Relaxed crystal structures

Mo54O (P-4m2), no spin, relaxed in r2SCAN:
{"group": "P-4m2", "cell": {"a": 9.492, "c": 9.474}, "sites": [["O", "1a", 0, 0, 0], ["Mo", "2g", 0, 0.5, 0.0837], ["Mo", "2g", 0, 0.5, 0.4179], ["Mo", "2g", 0, 0.5, 0.7504], ["Mo", "4k", 0.3335, 0.5, 0.0836], ["Mo", "4k", 0.3346, 0.5, 0.4181], ["Mo", "4k", 0.3335, 0.5, 0.7502], ["Mo", "8l", 0.334, 0.1677, 0.0841], ["Mo", "8l", 0.3337, 0.1664, 0.4167], ["Mo", "8l", 0.3356, 0.1678, 0.748], ["Mo", "4j", 0.1857, 0, 0.9098], ["Mo", "4j", 0.1667, 0, 0.5828], ["Mo", "4j", 0.1693, 0, 0.2546]]}

Nb54O (P-4m2), no spin, relaxed in r2SCAN:
{"group": "P-4m2", "cell": {"a": 9.967, "c": 9.905}, "sites": [["O", "1a", 0, 0, 0], ["Nb", "2g", 0, 0.5, 0.0842], ["Nb", "2g", 0, 0.5, 0.4171], ["Nb", "2g", 0, 0.5, 0.7516], ["Nb", "4k", 0.334, 0.5, 0.0833], ["Nb", "4k", 0.331, 0.5, 0.4157], ["Nb", "4k", 0.333, 0.5, 0.7514], ["Nb", "8l", 0.3354, 0.1672, 0.0835], ["Nb", "8l", 0.333, 0.1648, 0.4172], ["Nb", "8l", 0.3371, 0.1696, 0.7464], ["Nb", "4j", 0.1845, 0, 0.9109], ["Nb", "4j", 0.1675, 0, 0.5844], ["Nb", "4j", 0.1729, 0, 0.2561]]}

Nb3Te (Pm-3n), relaxed in PBEsol:
{"group": "Pm-3n", "cell": {"a": 5.225}, "sites": [["Nb", "6c", 0.25, 0, 0.5], ["Te", "2a", 0, 0, 0]]}
